Relaxed structures: amorphous B43N30H27 at 2.879 g/cm³

A learned potential made each cell by melting and quenching, and DFT then relaxed it at 0 K.

A cell of the glass, at a fixed density (B54H34N38), relaxed in r2SCAN+rVV10:
126
Lattice="8.7217 0 0 0 8.7217 0 0 0 8.7217" pbc="T T T"
H 6.655 5.684 0.041
H 6.869 1.391 0.066
H 0.114 4.252 0.191
B 4.123 1.409 0.287
B 1.605 6.415 0.258
H 3.17 7.767 0.276
H 6.577 7.806 0.279
N 2.322 5.079 0.401
N 4.63 0.105 0.556
B 8.349 1.728 0.731
N 5.763 3.623 0.842
H 1.708 4.354 0.787
B 4.72 6.203 0.758
N 8.654 0.295 0.922
H 6.214 4.521 0.999
N 8.337 4.709 0.988
B 8.299 6.074 0.972
H 6.583 2.966 1.079
B 1.375 0.815 1.274
H 2.768 2.556 1.356
B 3.471 5.374 1.368
N 3.688 2.141 1.54
H 1.495 6.866 1.468
H 6.725 0.007 1.753
H 1.276 1.887 1.812
B 4.655 3.321 1.817
B 4.88 8.207 1.766
N 7.864 2.43 1.885
H 3.823 4.266 1.859
N 5.356 6.817 1.908
H 6.796 6.732 1.953
B 7.873 8.402 1.964
N 7.868 6.88 2.137
B 8.389 3.854 2.173
N 2.014 0.074 2.437
H 6.732 5.056 2.499
B 1.998 7.257 2.626
B 3.274 1.037 2.776
N 1.061 3.977 2.759
B 3.217 6.156 2.809
H 6.176 1.172 2.911
N 4.347 0.063 2.976
B 7.576 1.655 3.048
N 7.269 4.404 3.043
H 6.386 7.659 3.011
H 1.462 3.111 3.058
H 5.316 2.133 3.159
N 5.107 3.134 3.212
N 8.289 0.35 3.266
H 3.105 3.946 3.301
B 4.791 6.308 3.286
H 1.131 1.687 3.443
B 1.039 0.44 3.502
B 1.565 5.059 3.567
H 4.994 5.11 3.638
N 1.034 6.486 3.584
B 8.276 6.487 3.587
H 2.866 5.366 3.656
B 5.521 0.512 3.774
B 6.397 3.593 3.812
B 3.807 7.578 3.781
B 3.759 3.267 3.931
N 6.319 8.026 3.929
N 3.112 1.878 4.055
N 7.227 2.4 4.273
B 7.38 5.245 4.373
B 7.661 8.28 4.358
B 1.716 1.636 4.618
H 8.219 2.651 4.559
H 8.19 7.226 4.599
B 5.657 5.529 4.69
B 5.38 7.193 4.754
N 1.598 0.13 4.876
B 2.834 7.945 5.046
N 5.321 1.108 5.138
N 1.631 4.825 5.102
H 2.624 6.699 5.142
B 1.404 6.344 5.151
B 4.034 1.948 5.319
N 0.788 2.446 5.347
N 4.003 3.544 5.372
B 6.87 1.516 5.456
N 7.774 0.18 5.649
B 0.574 3.868 5.574
N 7.903 4.412 5.556
B 2.797 4.334 5.899
B 4.819 4.754 5.926
H 6.888 6.507 5.912
B 0.62 8.516 5.966
B 5.082 8.454 5.974
N 0.681 7.02 6.142
H 3.369 1.555 6.233
N 3.644 8.12 6.352
B 7.066 3.794 6.642
B 0.117 2.127 6.677
N 7.181 2.288 6.697
N 3.525 5.457 6.727
H 3.182 0.122 6.902
N 7.132 6.701 6.88
B 8.593 4.708 6.994
B 7.326 8.218 7.002
H 4.465 2.041 7.06
H 2.702 2.626 7.099
N 2.358 3.569 7.1
N 5.78 4.47 7.093
B 8.587 6.281 7.13
N 5.967 0.084 7.215
B 0.789 0.747 7.327
B 3.657 6.859 7.257
B 0.904 3.545 7.428
B 6.332 1.482 7.699
H 7.713 4.178 7.724
B 6.144 5.906 7.708
N 4.972 2.173 7.933
B 3.048 4.603 7.876
B 1.692 8.45 7.985
N 4.922 6.741 8.12
H 3.096 1.546 8.152
B 5.193 3.611 8.175
B 0.655 2.243 8.288
N 2.552 7.319 8.299
B 8.637 8.289 8.318
B 5.577 8.07 8.413
B 1.979 1.211 8.49
H 4.046 4.037 8.455
N 0.189 6.76 8.555

A cell of the glass, at a fixed density (B53H33N36), relaxed in r2SCAN+rVV10:
122
Lattice="8.6199 0 0 0 8.6199 0 0 0 8.6199" pbc="T T T"
B 5.564 1.389 0.02
B 1.328 1.235 0.105
N 7.016 1.547 0.326
B 6.789 5.176 0.314
H 7.34 7.998 0.411
N 2.633 1.786 0.634
B 0.214 3.507 0.604
H 0.722 7.057 0.632
B 3.493 0.574 0.817
B 4.918 3.733 0.818
B 3.84 5.042 0.832
B 7.588 0.358 1.025
H 7.045 2.327 0.978
N 4.845 0.816 1.149
N 0.525 0.481 1.216
H 7.924 3.188 1.204
N 6.214 4.288 1.206
B 3.962 6.807 1.383
B 1.282 7.779 1.446
N 2.836 7.955 1.448
H 7.522 6.758 1.544
B 2.256 4.626 1.566
H 4.716 2.861 1.674
N 1.205 3.593 1.674
H 5.942 6.853 1.782
B 2.379 2.6 1.917
H 0.58 1.153 1.99
B 3.715 3.655 2.212
B 5.374 0.194 2.324
N 5.158 7.222 2.319
N 6.905 0.353 2.403
H 2.889 8.193 2.443
H 8.18 2.196 2.514
B 6.6 4.289 2.539
B 3.375 5.499 2.454
B 8.14 6.383 2.46
N 0.913 6.911 2.623
H 7.207 8.103 2.808
B 0.66 4.242 2.923
N 7.91 4.961 2.875
B 1.829 5.686 2.893
N 2.101 1.74 3.099
H 3.559 1.028 3.182
B 7.576 1.463 3.23
H 4.39 5.352 3.289
N 4.527 0.75 3.518
H 7.641 6.989 3.486
H 0.982 7.449 3.478
N 4.244 3.395 3.59
B 4.991 6.419 3.619
B 1.432 0.708 3.664
B 5.682 3.811 3.741
H 3.164 7.108 3.79
H 2.057 8.379 3.957
N 0.021 0.732 4.103
B 4.846 2.094 4.13
B 6.657 2.476 4.113
B 7.586 5.81 4.081
N 0.784 3.578 4.256
H 8.358 8.398 4.274
H 6.498 0.073 4.374
B 1.897 2.56 4.455
B 1.377 5.022 4.469
N 6.178 6.059 4.526
N 3.933 7.123 4.481
B 3.389 3.002 4.737
B 4.453 8.531 4.76
B 8.158 2.967 4.9
N 0.131 5.769 5.054
B 5.734 4.767 5.157
N 5.948 8.415 5.17
B 6.686 3.54 5.347
H 8.326 7.809 5.378
B 0.031 1.525 5.493
N 2.46 5.245 5.543
B 3.075 6.629 5.632
B 6.104 7.037 5.614
B 4.2 1.996 5.711
B 5.838 2.117 5.68
N 1.486 1.783 5.806
H 8.445 5.084 5.753
B 0.444 7.029 5.807
N 1.859 7.531 5.843
N 3.692 0.562 5.937
H 7.86 3.583 5.948
B 3.315 4.106 6.077
B 2.15 0.47 6.191
H 7.115 7.266 6.161
B 6.376 0.746 6.313
N 4.72 4.548 6.29
H 5.243 6.758 6.296
H 1.863 5.337 6.393
H 0.728 3.869 6.512
H 7.119 5.371 6.556
N 7.88 0.859 6.697
B 5.267 3.207 6.779
B 1.367 2.981 6.974
H 4.84 5.225 7.036
B 6.952 6.418 7.087
H 3.259 1.746 7.247
N 3.728 7.089 7.221
B 4.211 8.506 7.174
N 8.367 7.005 7.335
B 0.082 8.427 7.304
H 7.239 3.005 7.394
N 2.67 3.674 7.449
B 2.252 7.264 7.392
N 5.578 0.289 7.524
N 1.506 0.111 7.646
H 8.138 4.526 7.637
B 7.804 2.029 7.753
N 1.794 5.976 7.89
H 6.012 8.147 8.044
B 3.386 2.513 8.073
H 3.538 0.278 8.169
N 0.575 2.432 8.157
N 4.919 2.768 8.213
B 0.464 6.088 8.243
N 6.033 6.161 8.245
B 2.654 4.908 8.345
B 4.472 6.371 8.406
N 8.274 4.885 8.6

A cell of the glass, at a fixed density (B52H33N37), relaxed in r2SCAN+rVV10:
122
Lattice="8.6282 0 0 0 8.6282 0 0 0 8.6282" pbc="T T T"
N 0.421 6.982 0.037
N 4.403 5.011 0.199
B 3.143 0.265 0.264
B 6.395 0.325 0.368
H 4.323 0.731 0.356
B 6.252 1.89 0.624
N 3.119 2.89 0.643
B 4.317 2.102 0.652
N 2.005 5.081 0.657
B 1.802 6.691 0.714
N 7.571 2.519 0.795
N 8.214 4.799 0.849
N 6.495 6.485 0.826
B 7.98 6.246 0.921
B 3.29 4.316 1.018
B 5.452 5.435 1.105
N 0.062 0.407 1.19
N 2.358 0.738 1.406
B 2.145 2.161 1.381
B 6.081 7.83 1.411
B 7.36 3.808 1.591
B 0.945 4.429 1.56
B 8.542 1.906 1.711
H 4.476 6.101 1.678
B 7.403 0.147 1.886
N 5.966 4.339 1.914
B 1.269 8.558 1.881
N 5.054 1.954 1.968
N 1.054 2.855 1.984
H 8.293 6.779 2.032
N 5.048 8.042 2.313
B 1.799 6.898 2.358
H 7.372 7.79 2.511
N 3.675 4.063 2.632
B 5.058 3.308 2.687
H 7.768 3.562 2.68
B 4.456 6.811 2.663
B 4.777 0.729 2.826
H 6.72 1.962 2.812
N 1.122 5.447 2.822
H 2.993 3.354 2.901
N 7.408 1.234 2.962
N 3.076 6.992 3.019
B 6.177 5.121 3.132
B 8.512 6.174 3.122
H 0.835 0.71 3.233
H 3.472 0.511 3.262
N 7.418 5.443 3.546
B 1.192 8.258 3.566
N 5.027 5.834 3.684
H 2.914 6.226 3.735
H 1.507 3.523 3.812
H 2.858 2.04 3.865
B 3.988 4.77 3.942
H 6.695 7.761 3.941
B 2.968 8.145 3.903
H 0.009 1.861 4.048
B 6.828 0.61 4.193
N 5.373 0.832 4.212
B 1.496 4.846 4.169
N 0.193 7.284 4.184
B 5.386 3.338 4.465
H 5.271 6.345 4.534
H 5.049 8.547 4.554
H 7.423 3.065 4.745
N 2.8 5.218 4.672
B 7.575 5.049 4.926
H 0.764 6.841 4.919
B 7.487 7.559 4.895
B 3.009 1.816 5.025
N 0.184 2.185 4.986
B 1.068 3.292 4.996
H 4.483 4.054 4.951
B 2.162 0.308 5.11
N 6.748 3.781 5.11
B 4.792 1.898 5.189
N 0.456 4.716 5.289
H 5.366 7.492 5.288
N 7.493 0.321 5.486
B 3.172 7.722 5.545
H 1.09 0.104 5.689
N 7.118 6.329 5.745
N 2.296 2.924 5.798
H 5.073 5.396 5.831
B 2.902 6.188 5.751
B 0.083 1.078 5.927
H 2.924 3.692 5.951
B 4.769 7.862 6.259
B 3.483 0.556 6.377
B 5.096 0.824 6.545
B 5.894 5.84 6.541
H 7.798 6.43 6.513
H 0.741 6.825 6.52
B 6.861 3.407 6.556
B 6.624 0.463 6.69
H 1.993 2.575 6.695
B 0.493 4.595 6.777
H 4.452 3.803 6.902
H 3.652 4.705 6.854
B 5.882 2.108 6.955
N 3.058 5.534 7.035
N 8.254 3.478 7.196
N 0.257 1.076 7.397
N 6.381 4.68 7.408
N 5.12 6.891 7.368
H 1.668 0.945 7.495
H 1.696 3.886 7.473
B 0.501 6.117 7.451
N 2.744 0.959 7.591
H 2.557 7.509 7.645
H 2.938 1.94 7.837
B 1.851 5.026 7.763
N 7.144 8.287 7.834
B 5.117 4.025 7.902
B 7.797 4.693 7.97
B 3.928 6.248 8.02
B 0.026 2.393 8.093
N 5.321 2.601 8.313
B 6.069 7.437 8.344
B 8.545 8.526 8.327
H 1.065 2.733 8.515
N 2.969 7.359 8.582

A cell of the glass, at a fixed density (B54H34N38), relaxed in r2SCAN+rVV10:
126
Lattice="8.7217 0 0 0 8.7217 0 0 0 8.7217" pbc="T T T"
N 6.323 7.856 0.297
N 7.942 5.884 0.549
B 0.941 0.919 0.579
H 0.016 3.74 0.648
H 1.29 5.819 0.618
H 7.681 1.704 0.684
N 1.019 8.152 0.787
H 5.875 8.591 0.883
B 2.412 5.417 1.079
H 1.948 7.946 1.093
B 2.528 2.82 1.161
B 8.011 4.498 1.197
B 7.177 6.996 1.308
B 3.654 7.615 1.294
B 4.372 1.149 1.419
B 4.968 3.441 1.397
B 5.143 5.074 1.49
B 0.418 5.936 1.474
N 1.517 1.84 1.552
H 7.826 8.095 1.597
H 2.527 0.716 1.654
H 5.452 0.798 1.746
H 7.149 0.96 1.652
H 4.888 7.416 1.698
N 2.442 4.18 1.81
B 0.209 7.655 1.844
H 6.139 2.959 1.932
B 6.538 4.166 1.883
N 3.001 6.48 1.943
N 3.379 0.167 1.968
N 3.966 2.484 1.974
H 3.487 4.326 1.98
B 4.47 6.38 2.338
H 8.44 2.935 2.365
B 7.294 1.299 2.742
B 0.3 4.935 2.829
B 5.968 5.443 2.809
N 6.818 6.681 2.828
H 6.229 1.746 3.033
B 1.189 1.871 3.037
N 8.427 2.242 3.108
B 0.733 6.629 3.079
B 1.833 4.268 3.212
B 0.333 8.276 3.308
B 2.383 6.6 3.363
B 3.067 0.229 3.483
B 7.44 4.426 3.509
N 7.609 0.123 3.587
B 3.664 2.572 3.612
B 8.023 6.065 3.562
N 1.48 0.51 3.655
H 5.713 4.88 3.802
H 5.378 8.186 3.797
N 2.043 2.905 3.852
B 4.569 7.105 3.943
B 6.63 7.789 3.881
N 2.776 5.292 4.01
B 4.409 5.043 4.111
N 3.847 1.267 4.198
N 3.21 7.646 4.159
B 7.847 3.05 4.285
H 7.592 0.571 4.472
H 6.245 1.601 4.487
N 4.489 3.628 4.502
H 1.629 0.584 4.657
N 7.576 5.476 4.785
H 0.269 0.946 4.992
N 5.018 6.128 5.037
N 6.772 2.205 5.12
H 5.356 0.393 5.349
H 1.069 5.715 5.26
B 1.562 3.053 5.354
B 2.293 5.363 5.441
H 0.268 7.153 5.42
N 6.838 7.606 5.412
N 0.115 3.516 5.458
B 3.948 1.217 5.625
B 8.718 5.005 5.582
B 6.516 6.149 5.559
B 2.793 7.783 5.635
H 1.624 7.893 5.68
B 5.743 3.092 5.761
B 3.814 3.646 5.834
N 8.626 0.604 5.858
H 1.802 1.99 6.043
B 8.232 7.826 5.959
N 2.412 4.05 6.115
B 5.963 8.564 6.172
B 7.486 1.541 6.342
B 4.399 5.891 6.326
N 3.003 6.408 6.312
N 3.45 0.158 6.369
N 4.412 2.428 6.424
H 4.395 4.586 6.444
H 0.724 0.643 6.455
B 7.871 3.273 6.683
N 6.571 3.926 6.667
H 0.03 5.42 6.778
B 6.553 5.452 7.025
H 5.19 7.863 6.956
N 6.571 0.731 7.141
B 1.575 1.976 7.546
N 8.322 7.621 7.492
N 5.205 5.895 7.609
B 8.644 2.222 7.654
B 2.207 4.183 7.697
B 3.325 0.219 7.83
B 7.82 6.17 7.819
B 2.854 6.534 7.778
H 1.587 6.86 7.783
N 1.792 0.577 7.931
B 4.07 2.488 7.924
H 8.374 3.47 7.875
H 1.082 4.477 7.903
B 0.977 7.953 8.039
B 7.348 0.005 8.12
H 5.227 0.969 8.137
H 5.868 3.46 8.098
B 5.186 7.279 8.091
N 2.592 2.846 8.25
N 3.025 5.245 8.448
N 3.697 7.588 8.479
N 4.285 1.156 8.557
N 4.944 3.481 8.584
N 8.251 1.219 8.718
B 4.612 4.998 8.661

A cell of the glass, at a fixed density (B53H33N36), relaxed in r2SCAN+rVV10:
122
Lattice="8.6199 0 0 0 8.6199 0 0 0 8.6199" pbc="T T T"
H 3.079 4.078 0.022
N 3.861 1.857 0.229
H 7.184 3.46 0.15
N 5.913 5.7 0.217
N 0.128 4.618 0.292
N 1.507 2.45 0.412
B 6.238 2.853 0.433
B 6.94 0.054 0.649
B 4.647 5.058 0.79
N 0.511 7.145 0.815
B 0.545 1.44 0.934
B 0.898 5.743 0.897
H 3.827 5.943 0.899
H 2.009 5.474 0.958
H 8.112 2.073 1.214
B 1.771 8.112 1.171
B 4.285 7.159 1.316
H 2.536 4.121 1.43
B 6.573 6.176 1.546
B 7.775 7.34 1.611
H 6.422 0.403 1.676
H 6.357 2.539 1.652
B 1.984 3.149 1.71
B 3.952 1.611 1.766
B 6.124 3.827 1.806
B 8.51 4.538 1.773
H 3.929 0.447 1.856
H 2.516 6.373 1.86
N 2.886 7.33 1.87
N 1.137 0.568 2.012
H 4.138 3.527 2.025
N 4.812 4.271 2.044
H 5.011 1.907 2.154
N 7.127 4.799 2.236
H 0.57 5.536 2.163
N 5.369 6.793 2.272
B 8.474 2.287 2.376
N 0.654 3.469 2.483
H 2.207 1.452 2.638
N 2.834 2.299 2.596
H 3.08 5.131 2.559
N 7.863 7.899 3.082
B 6.948 0.476 3.225
N 7.586 1.773 3.241
B 0.617 8.54 3.191
B 2.981 7.63 3.344
H 3.449 0.047 3.493
B 5.01 6.188 3.485
H 5.107 8.245 3.477
B 2.919 5.185 3.703
N 5.662 0.398 3.781
B 7.197 5.105 3.78
N 1.588 7.62 3.841
B 0.748 3.846 3.995
N 1.477 5.185 3.992
B 2.876 2.656 4.121
B 0.863 6.377 4.094
N 3.746 6.548 4.12
B 7.795 6.697 4.103
B 4.959 1.536 4.239
B 4.998 3.969 4.205
H 0.562 0.839 4.254
N 5.695 2.775 4.292
N 5.758 5.196 4.284
B 7.189 2.549 4.479
N 3.554 4.042 4.451
N 7.965 3.962 4.566
N 3.647 1.553 4.742
N 1.482 2.769 4.694
B 1.354 0.07 4.881
H 6.099 7.843 5.146
B 2.775 0.752 5.622
H 2.403 6.499 5.597
B 3.78 6.848 5.588
B 8.551 6.803 5.594
B 6.876 6.957 5.605
B 7.272 1.382 5.778
H 1.894 4.496 5.801
B 6 5.59 5.793
B 3.079 4.301 5.9
H 5.148 3.027 6.049
N 0.617 8.071 6.045
B 1.342 2.539 6.085
B 8.129 4.293 6.09
N 3.55 8.177 6.239
B 6.561 8.565 6.194
H 4.494 8.575 6.332
N 0.412 5.616 6.391
H 4.013 2.056 6.514
B 2.002 5.717 6.489
N 4.77 6.078 6.53
H 3.068 3.36 6.554
N 6.785 4.596 6.623
N 2.206 1.624 6.742
H 1.35 7.758 6.67
B 8.218 0.253 6.784
N 4.919 2.413 6.83
H 6.334 3.723 6.815
B 5.968 1.368 6.897
N 0.185 3.109 6.901
B 7.889 1.903 7.169
B 3.692 5.244 7.2
H 0.126 5.884 7.327
B 7.069 7.393 7.263
H 1.873 4.161 7.75
N 2.634 6.275 7.685
B 3.187 7.677 7.733
B 5.417 6.681 7.814
H 1.372 0.01 7.958
B 5.801 8.536 7.962
B 0.949 3.573 8.15
B 2.481 1.554 8.222
H 6.408 5.047 8.186
B 4.74 2.954 8.263
N 4.026 4.287 8.318
B 8.224 0.82 8.425
B 6.672 1.429 8.45
H 7.923 4.887 8.39
N 2.25 0.02 8.458
N 4.549 7.713 8.49
B 8.14 7.719 8.477
H 4.392 1.032 8.599

A cell of the glass, at a fixed density (B52H33N37), relaxed in r2SCAN+rVV10:
122
Lattice="8.6282 0 0 0 8.6282 0 0 0 8.6282" pbc="T T T"
H 2.518 4.645 0.1
H 8.187 6.032 0.052
B 2.569 1.269 0.245
B 7.468 3.567 0.203
B 4.662 4.199 0.233
B 1.147 3.072 0.307
N 7.307 1.995 0.358
H 0.64 2 0.737
B 3.631 7.806 0.675
B 5.843 8.393 0.702
B 6.028 1.405 0.824
B 4.509 5.565 1.121
B 1.491 6.466 1.069
H 6.921 7.97 1.079
B 2.135 4.959 1.195
B 7.948 5.883 1.207
N 0.228 0.105 1.312
B 8.277 1.464 1.393
N 7.721 4.348 1.499
B 5.141 3.379 1.65
N 4.655 8.338 1.623
N 1.451 3.617 1.673
B 6.706 6.837 1.742
N 2.482 7.502 1.696
N 2.633 1.313 1.782
H 3.529 3.196 1.889
N 3.298 5.36 2.046
B 1.719 0.106 2.121
N 5.391 1.965 2.055
B 6.377 4.408 2.113
N 5.691 5.812 2.058
N 0.392 6.425 2.129
B 4.136 0.924 2.357
B 2.534 2.742 2.355
B 0.136 3.701 2.374
H 4.708 7.658 2.414
B 8.531 7.812 2.469
H 3.571 4.625 2.672
N 8.007 1.976 2.757
B 3.052 6.603 2.86
H 6.66 8.607 2.934
H 4.6 3.758 2.98
N 7.121 7.706 3.014
B 6.511 2.363 3.186
N 0.881 8.526 3.425
N 6.562 3.871 3.509
B 0.695 5.761 3.469
B 5.236 5.892 3.512
N 4.247 6.914 3.674
N 3.89 0.671 3.806
N 0.394 4.274 3.754
B 0.042 1.126 3.892
N 2.647 2.833 3.93
B 5.193 4.292 3.941
N 2.005 6.336 3.908
H 4.969 1.374 4.152
H 6.318 6.03 4.259
H 8.624 6.467 4.265
H 0.759 2.135 4.36
B 6.761 7.204 4.403
B 1.127 7.41 4.387
N 5.891 1.894 4.47
B 1.316 3.266 4.497
B 7.707 3.939 4.486
B 4.352 8.089 4.5
B 2.899 1.425 4.589
H 3.4 4.835 4.619
H 1.905 0.858 4.728
B 3.667 3.705 4.725
H 2.398 5.9 4.744
H 7.827 2.836 4.85
N 7.955 0.7 5.088
N 5.816 8.078 5.113
B 5.254 3.104 5.174
H 7.547 6.915 5.25
B 6.515 0.873 5.336
H 4.539 5.561 5.415
N 7.608 4.602 5.866
H 7.942 5.559 5.874
N 1.056 7.663 5.854
H 1.832 8.322 5.936
N 1.395 3.442 6.002
N 3.78 7.882 5.973
N 3.224 1.635 6.112
H 3.158 7.018 6.071
B 8.531 8.574 6.123
B 5.188 7.282 6.247
B 4.008 2.891 6.304
N 5.045 5.726 6.285
B 2.644 4.268 6.404
B 6.18 4.577 6.381
H 8.114 2.49 6.633
N 2.591 5.747 6.638
H 1.08 1.294 6.651
N 6.262 1.445 6.746
B 1.878 2.136 6.712
B 5.72 2.879 6.723
B 8.624 3.604 6.657
B 3.504 0.376 6.843
H 0.342 5.811 6.845
B 1.288 6.468 6.933
H 5.52 0.91 7.202
H 5.571 7.973 7.228
N 8.137 0.102 7.491
B 3.854 5.649 7.458
B 7.378 1.267 7.692
H 6.284 5.104 7.697
B 3.314 3.648 7.853
B 6.118 3.945 7.99
H 6.538 6.528 8.004
B 4.784 2.869 8.111
N 0.169 3.842 8.119
N 3.391 0.268 8.233
N 2.267 2.526 8.153
B 5.602 7.22 8.19
H 2.216 7.606 8.162
H 0.301 4.845 8.315
N 1.3 7.165 8.288
H 1.41 0.701 8.459
B 0.49 8.386 8.518
H 4.938 1.725 8.563
N 4.248 6.594 8.605
